Relaxed structures from a DFT study of Cl at the coincidence interface of Cu(111) with N-terminated wurtzite AlN(000-1)

They can include metastable forms and reference structures, such as a clean host or a free molecule. Learned potentials proposed many of the starting structures, and made any amorphous part.

A periodic cell (Al36ClCu88N36), relaxed in r2SCAN with the first 31 atoms held:
161
Lattice="8.849 2.1896 0 -6.3207 6.5687 0 0 0 24.7168" pbc="T T T"
N 1.268 1.197 20.802
N 4.221 1.946 20.802
N 7.165 2.668 20.793
N -0.849 3.388 20.788
N 2.096 4.128 20.802
N 5.052 4.867 20.788
N -2.939 5.585 20.788
N -0.002 6.317 20.793
N 2.95 7.044 20.793
Al 0.83 2.898 21.421
Al 3.788 3.657 21.421
Al -4.21 4.382 21.43
Al 6.73 4.368 21.43
Al -1.256 5.09 21.43
Al 1.677 5.837 21.444
Al -3.354 7.285 21.421
Al -0.411 8.023 21.444
Al 2.526 8.738 21.444
Cu -1.247 3.169 23.728
Cu 5.062 5.321 23.728
Cu -2.551 5.35 23.728
Cu -0.003 0.985 23.821
Cu 6.315 3.136 23.768
Cu 0.018 5.347 23.768
Cu 2.548 5.335 23.821
Cu -5.069 5.356 23.768
Cu -1.281 7.52 23.821
Cu 1.264 7.533 23.75
Cu 2.514 0.971 23.884
Cu 3.793 3.137 23.884
Cu 1.278 3.162 23.884
Cu 7.552 2.422 1.149
Cu -3.834 4.619 1.112
Cu -1.301 4.63 1.105
Cu 6.296 4.618 1.107
Cu -0.026 6.811 1.149
Cu -0.041 2.436 1.153
Cu 2.495 2.433 1.203
Cu 5.038 2.423 1.177
Cu 1.232 4.639 1.168
Cu 3.77 4.627 1.164
Cu -5.105 6.803 1.175
Cu -2.564 6.802 1.162
Cu 2.49 6.814 1.153
Cu -1.333 1.704 3.187
Cu 1.191 1.71 3.214
Cu 3.731 1.711 3.213
Cu 6.262 1.699 3.203
Cu -2.596 3.897 3.165
Cu -0.073 3.897 3.181
Cu 2.461 3.912 3.212
Cu 4.999 3.907 3.199
Cu -3.857 6.086 3.205
Cu -1.331 6.081 3.187
Cu 1.199 6.089 3.208
Cu 3.731 6.097 3.205
Cu 2.465 8.272 3.212
Cu -1.361 3.167 5.228
Cu 1.164 3.19 5.248
Cu 3.694 3.193 5.248
Cu 6.227 3.165 5.239
Cu -2.63 5.363 5.25
Cu -0.102 5.364 5.232
Cu -1.368 7.554 5.24
Cu -0.092 0.979 5.26
Cu 2.425 0.997 5.261
Cu -5.143 5.374 5.287
Cu 2.436 5.381 5.266
Cu 4.965 5.375 5.264
Cu 1.175 7.55 5.258
Cu -0.108 2.44 7.286
Cu 7.475 2.445 7.297
Cu 2.381 2.484 7.302
Cu 4.912 2.467 7.276
Cu -1.39 4.599 7.264
Cu 6.207 4.618 7.277
Cu 1.128 4.664 7.292
Cu 3.661 4.66 7.321
Cu -2.685 6.836 7.3
Cu -0.142 6.842 7.269
Cu 2.412 6.843 7.336
Cu -3.91 4.633 7.365
Cu -5.175 6.831 7.358
Cu -1.435 5.953 9.211
Cu -1.363 1.738 9.336
Cu 3.568 1.847 9.301
Cu 6.192 1.826 9.286
Cu -0.115 3.891 9.346
Cu 1.075 6.145 9.323
Cu 1.127 1.724 9.421
Cu -2.634 3.855 9.387
Cu 2.352 3.993 9.404
Cu 4.93 3.999 9.351
Cu 2.325 8.312 9.447
Cu -3.984 6.05 9.465
Cu 3.594 6.124 9.462
Cl -1.507 7.371 10.915
Cu 2.458 1.098 11.447
Cu 1.085 3.307 11.421
Cu 3.717 3.757 11.421
Cu 6.361 4.17 11.432
Cu -1.293 4.586 11.382
Cu 2.07 5.693 11.433
Cu 4.978 6.151 11.436
Cu -0.179 1.222 11.503
Cu -5.442 5.7 11.533
Cu 0.784 8.001 11.55
N 0.869 2.887 13.319
N 3.842 3.61 13.327
N 6.777 4.335 13.329
N -4.194 4.363 13.309
N -1.234 5.061 13.265
N 1.741 5.794 13.332
N -6.26 6.551 13.291
N -3.347 7.296 13.316
N -0.294 7.996 13.336
Al 4.306 1.901 13.829
Al -2.908 5.589 13.826
Al 0.036 6.273 13.841
Al 1.322 1.202 13.925
Al 7.215 2.652 13.937
Al -0.819 3.382 13.875
Al 2.155 4.089 13.895
Al 5.088 4.837 13.892
Al 2.974 7.018 13.927
N 1.291 1.196 15.817
N 4.259 1.921 15.771
N 7.211 2.66 15.827
N -0.816 3.379 15.791
N 2.139 4.104 15.801
N 5.084 4.848 15.798
N -2.92 5.576 15.765
N 0.031 6.285 15.777
N 2.976 7.038 15.812
Al -2.08 2.172 16.394
Al 0.865 2.901 16.396
Al 3.827 3.615 16.379
Al -4.178 4.365 16.382
Al -1.24 5.086 16.369
Al 1.708 5.809 16.386
Al -6.285 6.55 16.418
Al -3.328 7.279 16.369
Al -0.385 7.993 16.365
N 0.857 2.902 18.302
N 3.809 3.631 18.293
N -4.196 4.368 18.288
N 6.754 4.363 18.296
N -1.248 5.09 18.283
N 1.703 5.821 18.293
N -6.302 6.552 18.311
N -3.349 7.284 18.288
N -0.403 8.007 18.284
Al 1.285 1.199 18.891
Al 4.236 1.929 18.885
Al 7.175 2.658 18.884
Al -0.833 3.389 18.881
Al 2.121 4.12 18.888
Al 5.068 4.854 18.879
Al -2.929 5.581 18.878
Al 0.014 6.307 18.881
Al 2.966 7.037 18.887

A periodic cell (Al36Cu88N36), relaxed in r2SCAN with the first 31 atoms held:
160
Lattice="8.849 2.1896 0 -6.3207 6.5687 0 0 0 24.7168" pbc="T T T"
N 1.268 1.197 20.802
N 4.221 1.946 20.802
N 7.165 2.668 20.793
N -0.849 3.388 20.788
N 2.096 4.128 20.802
N 5.052 4.867 20.788
N -2.939 5.585 20.788
N -0.002 6.317 20.793
N 2.95 7.044 20.793
Al 0.83 2.898 21.421
Al 3.788 3.657 21.421
Al -4.21 4.382 21.43
Al 6.73 4.368 21.43
Al -1.256 5.09 21.43
Al 1.677 5.837 21.444
Al -3.354 7.285 21.421
Al -0.411 8.023 21.444
Al 2.526 8.738 21.444
Cu -1.247 3.169 23.728
Cu 5.062 5.321 23.728
Cu -2.551 5.35 23.728
Cu -0.003 0.985 23.821
Cu 6.315 3.136 23.768
Cu 0.018 5.347 23.768
Cu 2.548 5.335 23.821
Cu -5.069 5.356 23.768
Cu -1.281 7.52 23.821
Cu 1.264 7.533 23.75
Cu 2.514 0.971 23.884
Cu 3.793 3.137 23.884
Cu 1.278 3.162 23.884
Cu -3.802 4.656 1.125
Cu -1.268 4.669 1.123
Cu 6.326 4.657 1.123
Cu -0.011 2.476 1.175
Cu 2.526 2.469 1.218
Cu 5.069 2.461 1.188
Cu 7.581 2.464 1.169
Cu 1.262 4.676 1.184
Cu 3.799 4.663 1.171
Cu -5.074 6.841 1.191
Cu -2.533 6.841 1.18
Cu 0.004 6.853 1.165
Cu 2.519 6.855 1.164
Cu -1.278 1.78 3.22
Cu 1.249 1.78 3.24
Cu 3.791 1.778 3.241
Cu 6.315 1.776 3.237
Cu -2.534 3.971 3.194
Cu -0.013 3.974 3.221
Cu 2.52 3.98 3.235
Cu 5.054 3.976 3.22
Cu -3.797 6.155 3.23
Cu -1.267 6.155 3.221
Cu 1.255 6.164 3.233
Cu 3.788 6.168 3.215
Cu 2.517 8.348 3.238
Cu -0.011 1.101 5.298
Cu 2.513 1.099 5.296
Cu -1.274 3.288 5.284
Cu 1.256 3.293 5.291
Cu 3.78 3.29 5.287
Cu 6.31 3.285 5.288
Cu -5.066 5.477 5.299
Cu -2.54 5.472 5.293
Cu -0.011 5.48 5.294
Cu 2.524 5.486 5.29
Cu 5.05 5.479 5.282
Cu -1.281 7.661 5.298
Cu 1.253 7.669 5.299
Cu 5.035 2.606 7.341
Cu -1.276 4.791 7.349
Cu 1.253 4.795 7.339
Cu 6.32 4.778 7.342
Cu 1.257 0.394 7.363
Cu 0.009 2.6 7.356
Cu 2.517 2.595 7.365
Cu 7.584 2.606 7.353
Cu -3.816 4.763 7.364
Cu 3.773 4.78 7.35
Cu -2.566 6.97 7.359
Cu -0.026 7 7.352
Cu 2.505 6.976 7.364
Cu -1.213 1.935 9.421
Cu 3.818 1.915 9.438
Cu 6.334 1.999 9.41
Cu -2.5 4.084 9.399
Cu -0.009 4.122 9.406
Cu 2.471 4.085 9.434
Cu 5.039 4.147 9.412
Cu -1.296 6.325 9.405
Cu 1.174 6.321 9.404
Cu 2.497 8.453 9.431
Cu 1.291 1.843 9.456
Cu -3.809 6.201 9.457
Cu 3.7 6.263 9.45
Cu 2.733 1.04 11.433
Cu 1.084 3.264 11.421
Cu 3.772 3.467 11.431
Cu 6.339 3.751 11.436
Cu -1.244 4.946 11.367
Cu 2.192 5.581 11.432
Cu 5.067 5.876 11.414
Cu -0.963 7.776 11.42
Cu -0.086 1.066 11.48
Cu -5.216 5.588 11.513
N 4.632 6.509 13.243
N 2.568 8.697 13.213
N 0.837 2.848 13.3
N 6.727 4.273 13.276
N -1.269 5.023 13.27
N 1.707 5.763 13.297
N -3.375 7.246 13.319
N -0.439 7.941 13.275
N 3.786 3.577 13.36
Al 7.169 2.564 13.822
Al -0.862 3.321 13.822
Al -2.943 5.539 13.821
Al 0.007 6.24 13.807
Al 1.275 1.159 13.895
Al 4.219 1.876 13.894
Al 2.102 4.068 13.894
Al 5.051 4.793 13.878
Al 2.943 6.984 13.875
N 7.172 2.609 15.749
N 0.004 6.266 15.749
N 1.261 1.166 15.794
N 4.218 1.894 15.801
N -0.849 3.344 15.754
N 2.102 4.082 15.8
N 5.056 4.82 15.782
N -2.951 5.545 15.754
N 2.954 7.01 15.773
Al -1.263 5.054 16.345
Al 0.832 2.872 16.379
Al 3.792 3.599 16.381
Al 6.745 4.317 16.355
Al 1.682 5.791 16.368
Al 4.642 6.526 16.372
Al -3.368 7.245 16.375
Al -0.414 7.966 16.362
Al 2.527 8.709 16.381
N 0.839 2.885 18.29
N 3.791 3.619 18.292
N 6.74 4.34 18.271
N -1.261 5.073 18.267
N 1.687 5.81 18.281
N 4.636 6.542 18.28
N -3.369 7.265 18.289
N -0.418 7.992 18.278
N 2.527 8.726 18.286
Al 1.265 1.183 18.886
Al 4.219 1.916 18.881
Al 7.161 2.643 18.882
Al -0.849 3.372 18.872
Al 2.103 4.108 18.883
Al 5.057 4.839 18.874
Al -2.942 5.564 18.875
Al 0 6.292 18.877
Al 2.95 7.025 18.882

A periodic cell (Al36ClCu87N36), relaxed in r2SCAN with the first 31 atoms held:
160
Lattice="8.849 2.1896 0 -6.3207 6.5687 0 0 0 24.7168" pbc="T T T"
N 1.268 1.197 20.802
N 4.221 1.946 20.802
N 7.165 2.668 20.793
N -0.849 3.388 20.788
N 2.096 4.128 20.802
N 5.052 4.867 20.788
N -2.939 5.585 20.788
N -0.002 6.317 20.793
N 2.95 7.044 20.793
Al 0.83 2.898 21.421
Al 3.788 3.657 21.421
Al -4.21 4.382 21.43
Al 6.73 4.368 21.43
Al -1.256 5.09 21.43
Al 1.677 5.837 21.444
Al -3.354 7.285 21.421
Al -0.411 8.023 21.444
Al 2.526 8.738 21.444
Cu -1.247 3.169 23.728
Cu 5.062 5.321 23.728
Cu -2.551 5.35 23.728
Cu -0.003 0.985 23.821
Cu 6.315 3.136 23.768
Cu 0.018 5.347 23.768
Cu 2.548 5.335 23.821
Cu -5.069 5.356 23.768
Cu -1.281 7.52 23.821
Cu 1.264 7.533 23.75
Cu 2.514 0.971 23.884
Cu 3.793 3.137 23.884
Cu 1.278 3.162 23.884
Cu -3.785 4.607 1.117
Cu -1.251 4.62 1.113
Cu 6.343 4.61 1.117
Cu 0.007 2.427 1.172
Cu 2.543 2.422 1.21
Cu 5.086 2.413 1.179
Cu 7.6 2.415 1.16
Cu 1.279 4.627 1.183
Cu 3.817 4.616 1.167
Cu -5.057 6.791 1.182
Cu -2.514 6.792 1.168
Cu 0.022 6.803 1.162
Cu 2.535 6.805 1.16
Cu -1.247 1.692 3.21
Cu 1.286 1.687 3.225
Cu 3.825 1.686 3.227
Cu 6.35 1.689 3.224
Cu -2.501 3.883 3.185
Cu 0.016 3.882 3.212
Cu 2.557 3.887 3.225
Cu 5.089 3.884 3.209
Cu -3.761 6.062 3.211
Cu -1.235 6.062 3.208
Cu 1.29 6.071 3.228
Cu 3.822 6.075 3.205
Cu 2.551 8.256 3.228
Cu 0.035 0.967 5.27
Cu 2.564 0.96 5.275
Cu -1.231 3.156 5.277
Cu 1.303 3.159 5.266
Cu 3.836 3.151 5.271
Cu 6.362 3.151 5.282
Cu -5.014 5.337 5.275
Cu -2.493 5.338 5.281
Cu 0.034 5.342 5.283
Cu 2.575 5.344 5.278
Cu 5.103 5.343 5.267
Cu -1.225 7.521 5.275
Cu 1.299 7.527 5.283
Cu 0.068 2.425 7.316
Cu 2.58 2.421 7.322
Cu 5.115 2.408 7.318
Cu 7.66 2.41 7.335
Cu -3.751 4.587 7.349
Cu 1.313 4.627 7.324
Cu 3.845 4.589 7.321
Cu 6.386 4.599 7.343
Cu -5.015 6.793 7.322
Cu -2.492 6.805 7.337
Cu 2.582 6.796 7.331
Cu -1.228 4.624 7.355
Cu 0.046 6.813 7.354
Cu 0.089 3.87 9.335
Cu -1.121 1.67 9.371
Cu 1.354 1.652 9.404
Cu 3.858 1.735 9.404
Cu 6.455 1.768 9.434
Cu -2.535 3.814 9.404
Cu 2.548 3.883 9.397
Cu 5.119 3.858 9.366
Cu 3.823 5.988 9.406
Cu -3.743 6.052 9.365
Cu 1.308 6.113 9.393
Cu -1.211 6.201 9.403
Cu 2.65 8.189 9.465
Cl -1.231 4.641 11.076
Cu 2.723 0.875 11.409
Cu 5.244 1.314 11.438
Cu 1.217 3.053 11.411
Cu 3.825 3.365 11.405
Cu 6.459 3.716 11.413
Cu -4.648 5.035 11.437
Cu 2.381 5.378 11.438
Cu 0.133 0.814 11.453
Cu 1.345 7.555 11.567
N 6.706 4.334 13.244
N 1.684 5.847 13.238
N 4.597 6.598 13.246
N 8.803 2.184 13.276
N 0.828 2.898 13.297
N 3.771 3.639 13.316
N -3.391 7.291 13.319
N -0.432 7.982 13.274
N -1.287 5.08 13.571
Al -0.876 3.352 13.843
Al 5.039 4.891 13.792
Al 1.247 1.206 13.89
Al 4.197 1.93 13.887
Al 7.119 2.666 13.884
Al 2.079 4.127 13.872
Al -2.98 5.585 13.876
Al -0.005 6.286 13.88
Al 2.94 7.054 13.886
N 5.04 4.868 15.745
N 1.248 1.2 15.792
N 4.204 1.934 15.79
N 7.14 2.656 15.785
N -0.853 3.351 15.787
N 2.087 4.13 15.781
N -2.99 5.594 15.806
N 0.014 6.326 15.8
N 2.93 7.049 15.785
Al -1.277 5.085 16.298
Al 0.827 2.904 16.382
Al 3.785 3.648 16.359
Al 6.714 4.363 16.369
Al 1.678 5.829 16.395
Al 4.618 6.558 16.376
Al -3.387 7.289 16.39
Al -0.435 8.01 16.393
Al 2.508 8.749 16.386
N 0.838 2.906 18.294
N 3.784 3.642 18.28
N 6.724 4.364 18.283
N -1.268 5.093 18.255
N 1.683 5.828 18.298
N 4.624 6.559 18.287
N -3.378 7.293 18.3
N -0.431 8.016 18.297
N 2.517 8.749 18.292
Al 1.256 1.203 18.889
Al 4.208 1.941 18.886
Al 7.152 2.666 18.884
Al -0.856 3.396 18.862
Al 2.1 4.125 18.886
Al 5.046 4.859 18.877
Al -2.946 5.581 18.862
Al -0.012 6.306 18.872
Al 2.943 7.047 18.886

A slab (Al36ClCu88N36, net moment 5.9 μB), relaxed in r2SCAN with the first 31 atoms held:
161
Lattice="8.849 2.1896 0 -6.3207 6.5687 0 0 0 35.87" pbc="T T F"
N 1.267 1.196 14.029
N 4.219 1.945 14.029
N 7.164 2.667 14.021
N -0.851 3.387 14.015
N 2.095 4.127 14.029
N 5.051 4.865 14.015
N -2.94 5.584 14.015
N -0.003 6.316 14.021
N 2.949 7.043 14.021
Al 0.829 2.896 14.648
Al 3.787 3.656 14.648
Al -3.355 7.284 14.648
Al -4.211 4.38 14.658
Al 6.729 4.367 14.658
Al -1.257 5.089 14.658
Al 1.676 5.836 14.672
Al -0.412 8.021 14.672
Al 2.525 8.737 14.672
Cu -0.004 0.984 17.049
Cu 6.314 3.134 16.995
Cu -1.249 3.168 16.955
Cu -2.552 5.348 16.955
Cu 0.017 5.346 16.995
Cu 2.546 5.334 17.049
Cu 5.061 5.319 16.955
Cu -5.071 5.355 16.995
Cu -1.282 7.519 17.049
Cu 1.263 7.531 16.978
Cu 2.513 0.97 17.111
Cu 3.792 3.136 17.111
Cu 1.276 3.161 17.111
N 0.842 2.909 6.502
N 4.634 6.559 6.502
N -0.423 8.018 6.501
N 3.791 3.639 6.729
N 6.741 4.369 6.729
N -1.265 5.098 6.729
N 1.685 5.828 6.728
N -3.372 7.288 6.729
N 2.527 8.748 6.728
Al 1.244 1.284 7.069
Al 4.29 1.914 7.068
Al 7.104 2.61 7.066
Al -0.767 3.373 7.067
Al 2.048 4.07 7.069
Al 5.036 4.933 7.067
Al -3.008 5.53 7.067
Al -0.02 6.393 7.066
Al 3.025 7.023 7.066
N 1.265 1.201 9.017
N 4.208 1.938 9.017
N 7.166 2.669 9.015
N -0.848 3.396 9.016
N 2.109 4.129 9.017
N 5.055 4.851 9.016
N -2.946 5.59 9.016
N 0.001 6.31 9.015
N 2.943 7.047 9.015
Al 0.842 2.908 9.585
Al 3.79 3.639 9.596
Al 6.74 4.368 9.592
Al -1.264 5.098 9.592
Al 1.685 5.829 9.594
Al 4.634 6.56 9.58
Al -3.372 7.289 9.596
Al -0.423 8.018 9.583
Al 2.527 8.748 9.594
N 0.842 2.907 11.512
N 3.789 3.64 11.519
N 6.738 4.367 11.512
N -1.262 5.097 11.512
N 1.685 5.829 11.515
N 4.634 6.562 11.505
N -3.37 7.29 11.519
N -0.423 8.017 11.508
N 2.526 8.749 11.515
Al 1.263 1.203 12.104
Al 4.216 1.938 12.104
Al 7.161 2.665 12.099
Al -0.846 3.392 12.094
Al 2.102 4.127 12.104
Al 5.054 4.86 12.094
Al -2.947 5.584 12.094
Al 0 6.315 12.099
Al 2.949 7.046 12.099
Cu -0.009 2.427 19.124
Cu 5.068 2.411 19.133
Cu 7.582 2.415 19.108
Cu -3.802 4.605 19.063
Cu -1.269 4.618 19.066
Cu 1.263 4.627 19.133
Cu 3.799 4.613 19.119
Cu 6.326 4.607 19.064
Cu -5.074 6.793 19.131
Cu -2.533 6.79 19.118
Cu 0.005 6.803 19.108
Cu 2.521 6.805 19.111
Cu 2.526 2.421 19.162
Cu -2.535 3.875 21.134
Cu -1.278 1.687 21.164
Cu 1.253 1.686 21.186
Cu 3.795 1.682 21.182
Cu 6.321 1.684 21.181
Cu -0.011 3.883 21.168
Cu 2.521 3.886 21.188
Cu 5.055 3.881 21.164
Cu -3.795 6.059 21.162
Cu -1.262 6.061 21.16
Cu 1.26 6.075 21.183
Cu 3.789 6.072 21.159
Cu 2.518 8.259 21.179
Cu -0.015 0.962 23.245
Cu 2.522 0.951 23.231
Cu -1.276 3.15 23.228
Cu 3.787 3.143 23.23
Cu 6.31 3.148 23.237
Cu 1.252 3.151 23.244
Cu -5.067 5.337 23.228
Cu -2.531 5.33 23.219
Cu -0.005 5.339 23.244
Cu 2.523 5.345 23.243
Cu 5.047 5.336 23.226
Cu -1.267 7.52 23.234
Cu 1.26 7.531 23.25
Cu -0.017 2.421 25.305
Cu 2.517 2.406 25.29
Cu 5.051 2.41 25.295
Cu 7.571 2.422 25.312
Cu -3.804 4.601 25.272
Cu -1.268 4.606 25.301
Cu 1.255 4.606 25.308
Cu 3.776 4.588 25.293
Cu 6.312 4.605 25.293
Cu -5.07 6.793 25.291
Cu -2.531 6.787 25.283
Cu -0.004 6.801 25.312
Cu 2.515 6.801 25.317
Cu 3.797 1.681 27.322
Cu -2.51 3.859 27.348
Cu 5.083 3.862 27.347
Cu 3.786 6.047 27.31
Cu -3.802 6.056 27.312
Cu -1.285 1.7 27.393
Cu 1.231 1.69 27.356
Cu 6.325 1.705 27.389
Cu -0.029 3.872 27.396
Cu 2.488 3.854 27.367
Cu -1.243 6.042 27.363
Cu 1.229 6.034 27.383
Cu 2.511 8.277 27.373
Cu 2.562 0.935 29.343
Cu 3.804 3.134 29.329
Cu -2.575 5.343 29.309
Cu 5.031 5.351 29.306
Cu -1.271 7.514 29.32
Cu 1.268 7.472 29.335
Cu 0.007 0.887 29.418
Cu 1.304 3.165 29.418
Cu -5.061 5.31 29.366
Cu 2.568 5.324 29.355
Cl -0.068 2.437 31.039

A slab (Al36ClCu88N36, net moment 5.9 μB), relaxed in r2SCAN with the first 31 atoms held:
161
Lattice="8.849 2.1896 0 -6.3207 6.5687 0 0 0 35.87" pbc="T T F"
N 1.267 1.196 14.029
N 4.219 1.945 14.029
N 7.164 2.667 14.021
N -0.851 3.387 14.015
N 2.095 4.127 14.029
N 5.051 4.865 14.015
N -2.94 5.584 14.015
N -0.003 6.316 14.021
N 2.949 7.043 14.021
Al 0.829 2.896 14.648
Al 3.787 3.656 14.648
Al -3.355 7.284 14.648
Al -4.211 4.38 14.658
Al 6.729 4.367 14.658
Al -1.257 5.089 14.658
Al 1.676 5.836 14.672
Al -0.412 8.021 14.672
Al 2.525 8.737 14.672
Cu -0.004 0.984 17.049
Cu 6.314 3.134 16.995
Cu -1.249 3.168 16.955
Cu -2.552 5.348 16.955
Cu 0.017 5.346 16.995
Cu 2.546 5.334 17.049
Cu 5.061 5.319 16.955
Cu -5.071 5.355 16.995
Cu -1.282 7.519 17.049
Cu 1.263 7.531 16.978
Cu 2.513 0.97 17.111
Cu 3.792 3.136 17.111
Cu 1.276 3.161 17.111
N 0.842 2.909 6.502
N 4.634 6.559 6.502
N -0.423 8.018 6.501
N 3.791 3.639 6.729
N 6.741 4.369 6.729
N -1.265 5.098 6.729
N 1.684 5.829 6.728
N -3.372 7.289 6.729
N 2.527 8.749 6.728
Al 1.244 1.284 7.069
Al 4.29 1.914 7.068
Al 7.104 2.61 7.066
Al -0.767 3.373 7.067
Al 2.047 4.07 7.069
Al 5.036 4.934 7.067
Al -3.008 5.53 7.067
Al -0.021 6.393 7.066
Al 3.025 7.023 7.066
N 1.265 1.201 9.017
N 4.208 1.938 9.017
N 7.166 2.669 9.015
N -0.848 3.396 9.016
N 2.108 4.129 9.017
N 5.055 4.851 9.016
N -2.947 5.59 9.016
N 0 6.311 9.015
N 2.943 7.047 9.015
Al 0.842 2.908 9.585
Al 3.79 3.639 9.596
Al 6.74 4.368 9.592
Al -1.264 5.098 9.592
Al 1.684 5.829 9.594
Al 4.634 6.56 9.58
Al -3.372 7.29 9.596
Al -0.423 8.018 9.583
Al 2.527 8.748 9.594
N 0.842 2.907 11.512
N 3.789 3.64 11.519
N 6.738 4.367 11.511
N -1.262 5.097 11.511
N 1.685 5.829 11.515
N 4.634 6.562 11.505
N -3.37 7.29 11.519
N -0.423 8.017 11.508
N 2.526 8.749 11.515
Al 1.263 1.203 12.104
Al 4.216 1.938 12.104
Al 7.161 2.665 12.099
Al -0.847 3.392 12.094
Al 2.102 4.127 12.104
Al 5.054 4.86 12.094
Al -2.947 5.584 12.094
Al -0.001 6.315 12.099
Al 2.949 7.046 12.099
Cu -0.01 2.426 19.119
Cu 5.068 2.409 19.134
Cu 7.581 2.412 19.108
Cu -3.803 4.606 19.062
Cu -1.267 4.618 19.062
Cu 1.263 4.626 19.134
Cu 3.799 4.612 19.12
Cu 6.326 4.604 19.061
Cu -5.075 6.793 19.133
Cu -2.533 6.79 19.12
Cu 0.005 6.801 19.11
Cu 2.52 6.804 19.109
Cu 2.526 2.42 19.167
Cu -2.536 3.874 21.122
Cu -1.279 1.681 21.159
Cu 1.249 1.683 21.189
Cu 3.792 1.679 21.19
Cu 6.319 1.679 21.181
Cu -0.013 3.878 21.165
Cu 2.523 3.884 21.191
Cu 5.055 3.878 21.165
Cu -3.799 6.058 21.164
Cu -1.264 6.059 21.16
Cu 1.26 6.072 21.183
Cu 3.788 6.073 21.16
Cu 2.515 8.252 21.182
Cu -0.021 0.952 23.243
Cu 2.513 0.952 23.239
Cu -1.281 3.143 23.212
Cu 3.788 3.14 23.239
Cu 6.31 3.137 23.239
Cu 1.255 3.151 23.239
Cu -5.071 5.338 23.239
Cu -2.534 5.328 23.212
Cu -0.003 5.336 23.239
Cu 2.522 5.345 23.243
Cu 5.049 5.34 23.212
Cu -1.266 7.515 23.243
Cu 1.255 7.523 23.259
Cu -0.009 2.411 25.274
Cu 2.516 2.409 25.306
Cu 5.049 2.397 25.314
Cu 7.572 2.397 25.33
Cu -3.801 4.611 25.272
Cu -1.267 4.59 25.272
Cu 1.261 4.61 25.315
Cu 3.78 4.596 25.274
Cu 6.297 4.596 25.272
Cu -5.082 6.79 25.314
Cu -2.544 6.79 25.275
Cu -0.001 6.794 25.332
Cu 2.506 6.796 25.331
Cu -1.299 1.689 27.292
Cu -2.54 3.864 27.313
Cu -1.277 6.027 27.294
Cu 3.804 6.069 27.292
Cu 1.243 1.683 27.374
Cu 3.779 1.663 27.375
Cu -0.003 3.846 27.351
Cu 2.529 3.87 27.375
Cu 5.025 3.869 27.351
Cu -3.792 6.07 27.35
Cu 6.3 1.714 27.459
Cu 1.224 6.029 27.461
Cu 2.553 8.234 27.459
Cu -0.231 1.1 29.309
Cu -3.816 4.601 29.301
Cu -1.261 4.597 29.302
Cu 6.307 4.575 29.303
Cu 2.757 5.442 29.308
Cu -1.296 7.248 29.309
Cu 2.436 0.795 29.376
Cu 3.951 3.141 29.378
Cu 1.167 3.281 29.377
Cu 1.253 7.519 29.389
Cl 2.52 2.401 31.119
